Relaxed crystal structures

Ti2MoPb (P4/mmm), relaxed in r2SCAN:
{"group": "P4/mmm", "cell": {"a": 3.38, "c": 6.246}, "sites": [["Ti", "2g", 0, 0, 0.2205], ["Mo", "1c", 0.5, 0.5, 0], ["Pb", "1d", 0.5, 0.5, 0.5]]}

Ti2MoPb (Fm-3m), relaxed in r2SCAN:
{"group": "Fm-3m", "cell": {"a": 6.553}, "sites": [["Ti", "8c", 0.25, 0.25, 0.25], ["Mo", "4b", 0.5, 0.5, 0.5], ["Pb", "4a", 0, 0, 0]]}
